Relaxed structures: Ta2V3Sn

The amount of Ga in Ta2V3Sn was varied, by putting it in place of one Sn atom in cells of 36 and 24 atoms. In each cell the atoms and the lattice relaxed.

Ta2V3Sn (P63/mmc), relaxed in PBEsol (our DFT code):
{"group": "P6_3/mmc", "cell": {"a": 5.006, "c": 8.664}, "sites": [["Sn", "2a", 0, 0, 0], ["Ta", "4f", "1/3", "2/3", 0.0654], ["V", "6h", 0.1778, 0.3557, 0.75]]}

Ta2V3Sn (P63/mmc), relaxed in vdW-DF-cx (VASP):
{"group": "P6_3/mmc", "cell": {"a": 5.009, "c": 8.685}, "sites": [["Sn", "2a", 0, 0, 0], ["Ta", "4f", "1/3", "2/3", 0.0657], ["V", "6h", 0.1775, 0.355, 0.75]]}

Ta2V3Sn (P63/mmc), relaxed in r2SCAN+D3(BJ)-ATM (our DFT code):
{"group": "P6_3/mmc", "cell": {"a": 5.039, "c": 8.656}, "sites": [["Sn", "2a", 0, 0, 0], ["Ta", "4f", "1/3", "2/3", 0.0646], ["V", "6h", 0.1781, 0.3562, 0.75]]}

Ta2V3Sn (P63/mmc), relaxed in HSEsol (our DFT code):
{"group": "P6_3/mmc", "cell": {"a": 5.025, "c": 8.536}, "sites": [["Sn", "2a", 0, 0, 0], ["Ta", "4f", "1/3", "2/3", 0.0623], ["V", "6h", 0.1795, 0.3589, 0.75]]}

Ta2V3Sn (P63/mmc), relaxed in HSE06 (our DFT code):
{"group": "P6_3/mmc", "cell": {"a": 5.127, "c": 8.442}, "sites": [["Sn", "2a", 0, 0, 0], ["Ta", "4f", "1/3", "2/3", 0.0611], ["V", "6h", 0.1814, 0.3628, 0.75]]}

Ga substituting for Sn in Ta2V3Sn (P63/mmc), 16.7% Ga, relaxed in r2SCAN (our DFT code):
{"group": "P-31m", "cell": {"a": 8.721, "c": 8.655}, "sites": [["Ga", "1a", 0, 0, 0], ["Sn", "1b", 0, 0, 0.5], ["Sn", "2c", "1/3", "2/3", 0], ["Sn", "2d", "1/3", "2/3", 0.5], ["Ta", "6k", 0, 0.3282, 0.9372], ["Ta", "6k", 0, 0.3329, 0.5655], ["V", "6k", 0, 0.1731, 0.2444], ["V", "12l", 0.1537, 0.4873, 0.2498]]}

Ga substituting for Sn in Ta2V3Sn (P63/mmc), 16.7% Ga, relaxed in PBEsol (our DFT code):
{"group": "P-31m", "cell": {"a": 8.636, "c": 8.64}, "sites": [["Ga", "1a", 0, 0, 0], ["Sn", "1b", 0, 0, 0.5], ["Sn", "2c", "1/3", "2/3", 0], ["Sn", "2d", "1/3", "2/3", 0.5], ["Ta", "6k", 0, 0.328, 0.0637], ["Ta", "6k", 0, 0.3329, 0.4338], ["V", "6k", 0, 0.1727, 0.7554], ["V", "12l", 0.154, 0.4876, 0.7503]]}

Ga substituting for Sn in Ta2V3Sn (P63/mmc), 16.7% Ga, relaxed in r2SCAN+D3(BJ)-ATM (our DFT code):
{"group": "P-31m", "cell": {"a": 8.688, "c": 8.637}, "sites": [["Ga", "1a", 0, 0, 0], ["Sn", "1b", 0, 0, 0.5], ["Sn", "2c", "1/3", "2/3", 0], ["Sn", "2d", "1/3", "2/3", 0.5], ["Ta", "6k", 0, 0.3283, 0.0629], ["Ta", "6k", 0, 0.3329, 0.4344], ["V", "6k", 0, 0.173, 0.7556], ["V", "12l", 0.1537, 0.4874, 0.7502]]}

Ga substituting for Sn in Ta2V3Sn (P63/mmc), 16.7% Ga, relaxed in HSEsol (our DFT code):
{"group": "P-31m", "cell": {"a": 8.647, "c": 8.544}, "sites": [["Ga", "1a", 0, 0, 0], ["Sn", "1b", 0, 0, 0.5], ["Sn", "2c", "1/3", "2/3", 0], ["Sn", "2d", "1/3", "2/3", 0.5], ["Ta", "6k", 0, 0.3284, 0.0606], ["Ta", "6k", 0, 0.3329, 0.4355], ["V", "6k", 0, 0.1734, 0.7556], ["V", "12l", 0.1517, 0.4866, 0.7501]]}

Ga substituting for Sn in Ta2V3Sn (P63/mmc), 16.7% Ga, relaxed in HSE06 (our DFT code):
{"group": "P-31m", "cell": {"a": 8.844, "c": 8.424}, "sites": [["Ga", "1a", 0, 0, 0], ["Sn", "1b", 0, 0, 0.5], ["Sn", "2c", "1/3", "2/3", 0], ["Sn", "2d", "1/3", "2/3", 0.5], ["Ta", "6k", 0, 0.3297, 0.0583], ["Ta", "6k", 0, 0.3335, 0.4383], ["V", "6k", 0, 0.1762, 0.7566], ["V", "12l", 0.1507, 0.4841, 0.75]]}

Ga substituting for Sn in Ta2V3Sn (P63/mmc), 25% Ga, relaxed in r2SCAN (our DFT code):
{"group": "P-3m1", "cell": {"a": 5.024, "c": 17.283}, "sites": [["Ga", "1a", 0, 0, 0], ["Sn", "1b", 0, 0, 0.5], ["Sn", "2c", 0, 0, 0.2473], ["Ta", "2d", "1/3", "2/3", 0.0297], ["Ta", "2d", "1/3", "2/3", 0.2147], ["Ta", "2d", "1/3", "2/3", 0.5331], ["Ta", "2d", "1/3", "2/3", 0.7196], ["V", "6i", 0.1763, 0.3526, 0.8794], ["V", "6i", 0.1774, 0.3549, 0.3737]]}

Ga substituting for Sn in Ta2V3Sn (P63/mmc), 25% Ga, relaxed in PBEsol (our DFT code):
{"group": "P-3m1", "cell": {"a": 4.973, "c": 17.266}, "sites": [["Ga", "1a", 0, 0, 0], ["Sn", "1b", 0, 0, 0.5], ["Sn", "2c", 0, 0, 0.2475], ["Ta", "2d", "1/3", "2/3", 0.0302], ["Ta", "2d", "1/3", "2/3", 0.2145], ["Ta", "2d", "1/3", "2/3", 0.5335], ["Ta", "2d", "1/3", "2/3", 0.7192], ["V", "6i", 0.1758, 0.3516, 0.8793], ["V", "6i", 0.1772, 0.3544, 0.3738]]}

Ga substituting for Sn in Ta2V3Sn (P63/mmc), 25% Ga, relaxed in vdW-DF-cx (VASP):
{"group": "P-3m1", "cell": {"a": 4.975, "c": 17.306}, "sites": [["Ga", "1a", 0, 0, 0], ["Sn", "1b", 0, 0, 0.5], ["Sn", "2c", 0, 0, 0.2474], ["Ta", "2d", "1/3", "2/3", 0.0301], ["Ta", "2d", "1/3", "2/3", 0.2143], ["Ta", "2d", "1/3", "2/3", 0.5337], ["Ta", "2d", "1/3", "2/3", 0.719], ["V", "6i", 0.1754, 0.3508, 0.8793], ["V", "6i", 0.1768, 0.3537, 0.3738]]}

Ga substituting for Sn in Ta2V3Sn (P63/mmc), 25% Ga, relaxed in r2SCAN+D3(BJ)-ATM (our DFT code):
{"group": "P-3m1", "cell": {"a": 5.005, "c": 17.249}, "sites": [["Ga", "1a", 0, 0, 0], ["Sn", "1b", 0, 0, 0.5], ["Sn", "2c", 0, 0, 0.2473], ["Ta", "2d", "1/3", "2/3", 0.0297], ["Ta", "2d", "1/3", "2/3", 0.2147], ["Ta", "2d", "1/3", "2/3", 0.5331], ["Ta", "2d", "1/3", "2/3", 0.7196], ["V", "6i", 0.1762, 0.3523, 0.8794], ["V", "6i", 0.1774, 0.3547, 0.3737]]}

Ga substituting for Sn in Ta2V3Sn (P63/mmc), 25% Ga, relaxed in HSEsol (our DFT code):
{"group": "P-3m1", "cell": {"a": 4.992, "c": 17.01}, "sites": [["Ga", "1a", 0, 0, 0], ["Sn", "1b", 0, 0, 0.5], ["Sn", "2c", 0, 0, 0.2469], ["Ta", "2d", "1/3", "2/3", 0.0278], ["Ta", "2d", "1/3", "2/3", 0.2148], ["Ta", "2d", "1/3", "2/3", 0.5327], ["Ta", "2d", "1/3", "2/3", 0.7209], ["V", "6i", 0.1781, 0.3563, 0.8796], ["V", "6i", 0.1784, 0.3569, 0.3735]]}

Ga substituting for Sn in Ta2V3Sn (P63/mmc), 25% Ga, relaxed in HSE06 (our DFT code):
{"group": "P-3m1", "cell": {"a": 5.072, "c": 16.943}, "sites": [["Ga", "1a", 0, 0, 0], ["Sn", "1b", 0, 0, 0.5], ["Sn", "2c", 0, 0, 0.2473], ["Ta", "2d", "1/3", "2/3", 0.0281], ["Ta", "2d", "1/3", "2/3", 0.2165], ["Ta", "2d", "1/3", "2/3", 0.5308], ["Ta", "2d", "1/3", "2/3", 0.722], ["V", "6i", 0.1788, 0.3577, 0.8794], ["V", "6i", 0.1798, 0.3595, 0.3737]]}
